Relaxed structures: Pnma Ca2Si(001) on Fm-3m TbN(100)

2 cells of Ca2Si(001) on 6 of TbN(100), with [010] along [001]; the film is strained by +2.2% and −2.9% in the plane and +0.2% along its normal. The learned potential PET-MAD placed the film on the substrate, for up to three pairs of terminations. DFT then relaxed up to 6 Å on each side of the interface, with the rest of the substrate held and the rest of the film rigid, and the same atoms of each slab alone.

The interface (40 Ca, 54 N, 20 Si and 54 Tb atoms), relaxed in r2SCAN+rVV10:
168
Lattice="3.4758 3.4758 0 -10.4274 10.4274 0 0 0 56" pbc="T T F"
Tb 0 3.474 6.63
Tb 3.476 3.474 6.63
Tb -3.476 6.95 6.63
Tb 0 6.95 6.63
Tb -6.952 10.425 6.63
Tb -3.476 10.425 6.63
N 1.733 1.734 6.664
N -1.743 5.21 6.664
N 1.733 5.21 6.664
N -5.219 8.686 6.664
N -1.743 8.686 6.664
N -5.219 12.162 6.664
Tb -1.734 1.739 9.003
N -0.006 3.474 8.987
N 3.47 3.474 8.987
Tb -5.21 5.214 9.003
Tb -1.734 5.214 9.003
N -3.481 6.95 8.987
N -0.006 6.95 8.987
Tb -8.686 8.69 9.003
Tb -5.21 8.69 9.003
N -6.957 10.426 8.987
N -3.481 10.426 8.987
Tb -8.686 12.166 9.003
Tb 0 0 11.447
N -1.738 1.738 11.447
N 1.738 1.738 11.447
Tb -3.476 3.476 11.447
Tb 0 3.476 11.447
N -5.214 5.214 11.447
N -1.738 5.214 11.447
Tb -6.952 6.952 11.447
Tb -3.476 6.952 11.447
N -8.689 8.689 11.447
N -5.214 8.69 11.447
Tb -6.952 10.427 11.447
N 0 0 13.904
Tb -1.738 1.738 13.904
Tb 1.738 1.738 13.904
N -3.476 3.476 13.904
N 0 3.476 13.904
Tb -5.214 5.214 13.904
Tb -1.738 5.214 13.904
N -6.952 6.952 13.904
N -3.476 6.952 13.904
Tb -8.69 8.69 13.904
Tb -5.214 8.69 13.904
N -6.952 10.427 13.904
Tb 0 0 16.362
N -1.738 1.738 16.362
N 1.738 1.738 16.362
Tb -3.476 3.476 16.362
Tb 0 3.476 16.362
N -5.214 5.214 16.362
N -1.738 5.214 16.362
Tb -6.952 6.952 16.362
Tb -3.476 6.952 16.362
N -8.689 8.689 16.362
N -5.214 8.69 16.362
Tb -6.952 10.427 16.362
N 0 0 18.82
Tb -1.738 1.738 18.82
Tb 1.738 1.738 18.82
N -3.476 3.476 18.82
N 0 3.476 18.82
Tb -5.214 5.214 18.82
Tb -1.738 5.214 18.82
N -6.952 6.952 18.82
N -3.476 6.952 18.82
Tb -8.69 8.69 18.82
Tb -5.214 8.69 18.82
N -6.952 10.427 18.82
Tb 0 0 21.278
N -1.738 1.738 21.278
N 1.738 1.738 21.278
Tb -3.476 3.476 21.278
Tb 0 3.476 21.278
N -5.214 5.214 21.278
N -1.738 5.214 21.278
Tb -6.952 6.952 21.278
Tb -3.476 6.952 21.278
N -8.689 8.689 21.278
N -5.214 8.69 21.278
Tb -6.952 10.427 21.278
Tb 1.732 1.744 23.678
Tb -1.752 1.752 23.713
Tb -5.199 5.199 23.669
Tb -1.735 5.211 23.734
Tb -8.686 8.686 23.679
Tb -5.219 8.695 23.665
N -6.949 10.425 23.732
N -0.002 0.002 23.758
N -3.478 3.478 23.812
N 0.001 3.475 23.831
N -6.942 6.942 23.767
N -3.487 6.963 23.783
Tb -0.005 0.005 26.032
Tb -3.531 7.006 26.033
N -8.678 8.678 26.047
Tb -6.93 10.406 26.019
Tb 0.002 3.474 26.137
Tb -6.942 6.942 26.064
Tb -3.461 3.461 26.197
N -1.772 5.248 26.178
N -5.232 8.708 26.231
N -8.679 12.154 26.229
N -1.676 1.676 26.272
N -5.244 5.244 26.379
Si -8.667 8.667 27.908
Ca -2.177 5.653 28.446
Ca -8.218 11.694 28.535
Ca -5.588 9.064 28.742
Ca -1.382 1.382 28.846
Ca -5.448 5.448 28.894
Si -3.285 3.285 29.449
Si -3.955 7.432 30.64
Ca -0.926 4.401 30.822
Si 1.098 2.379 30.853
Ca -9.642 9.645 31.454
Ca -4.407 4.407 31.828
Ca -3.589 10.537 32.54
Ca 1.681 5.268 32.754
Si -1.475 4.943 33.496
Si -6.688 10.156 33.496
Ca 1.604 1.871 33.709
Ca -3.61 7.085 33.709
Ca -0.214 7.158 35.092
Ca -5.428 12.372 35.092
Si -0.611 0.612 35.306
Si -5.824 5.826 35.306
Ca -0.263 3.726 36.037
Ca -5.477 8.94 36.037
Ca -2.865 6.333 37.273
Ca -8.079 11.547 37.273
Si -3.213 3.218 38
Si -8.427 8.431 38
Ca 2.396 4.552 38.215
Ca -2.818 9.765 38.215
Ca -1 4.48 39.601
Ca -6.214 9.693 39.601
Si 1.134 2.337 39.812
Si -4.079 7.551 39.812
Ca -0.957 7.908 40.546
Ca -6.17 13.121 40.546
Ca -1.825 1.826 41.779
Ca -7.039 7.04 41.779
Si -1.475 4.943 42.51
Si -6.688 10.156 42.51
Ca 1.604 1.871 42.723
Ca -3.61 7.085 42.723
Ca -0.214 7.158 44.106
Ca -5.428 12.372 44.106
Si -0.611 0.612 44.321
Si -5.824 5.826 44.321
Ca -0.236 3.705 45.05
Ca -5.45 8.919 45.05
Ca -2.839 6.305 46.275
Ca -8.052 11.519 46.275
Si 0.231 6.71 47.067
Si -4.982 11.924 47.067
Ca 2.334 4.608 47.193
Ca -2.879 9.822 47.193
Si 1.194 2.271 48.694
Ca -0.884 4.345 48.675
Si -4.02 7.484 48.694
Ca -6.098 9.559 48.675
Ca -1.209 8.151 49.379
Ca -6.423 13.365 49.379

The strained slab of Pnma Ca2Si(001) alone (40 Ca and 20 Si atoms), relaxed in r2SCAN+rVV10:
60
Lattice="3.4758 3.4758 0 -10.4274 10.4274 0 0 0 34.56" pbc="T T F"
Ca -2.531 6.004 6.798
Ca -7.745 11.217 6.798
Ca 2.354 4.594 7.497
Si 0.263 6.686 7.486
Ca -2.859 9.807 7.498
Si -4.95 11.899 7.486
Ca -0.877 4.35 8.996
Ca -6.09 9.563 8.996
Si 1.228 2.244 9.103
Si -3.985 7.458 9.103
Ca -0.917 7.867 9.905
Ca -6.131 13.08 9.903
Ca -1.779 1.779 11.15
Ca -3.518 10.468 11.15
Si -1.408 4.878 11.868
Si -6.622 10.091 11.868
Ca 1.67 1.806 12.082
Ca -3.543 7.02 12.082
Ca -0.147 7.093 13.464
Ca -5.361 12.307 13.464
Si -0.544 0.547 13.679
Si -5.758 5.761 13.679
Ca -0.197 3.661 14.41
Ca -5.41 8.875 14.41
Ca -2.798 6.268 15.645
Ca -8.012 11.482 15.645
Si -3.146 3.153 16.372
Si -8.36 8.366 16.372
Ca 2.462 4.487 16.588
Ca -2.751 9.7 16.588
Ca -0.934 4.415 17.974
Ca -6.147 9.628 17.974
Si 1.201 2.272 18.185
Si -4.013 7.486 18.185
Ca -4.366 4.367 18.919
Ca -9.58 9.58 18.919
Ca -1.759 1.761 20.151
Ca -6.972 6.974 20.151
Si -1.408 4.878 20.882
Si -6.622 10.091 20.882
Ca 1.67 1.806 21.096
Ca -3.543 7.02 21.096
Ca -0.147 7.093 22.478
Ca -5.361 12.307 22.478
Si -0.544 0.547 22.693
Si -5.758 5.761 22.693
Ca -0.169 3.64 23.422
Ca -5.383 8.854 23.422
Ca -2.772 6.24 24.647
Ca -7.986 11.454 24.647
Si 0.298 6.645 25.439
Si -4.916 11.858 25.439
Ca 2.401 4.543 25.565
Ca -2.813 9.757 25.565
Ca -0.818 4.28 27.047
Ca -6.032 9.494 27.047
Si 1.26 2.205 27.066
Si -3.954 7.419 27.066
Ca -1.143 8.086 27.752
Ca -6.356 13.3 27.752
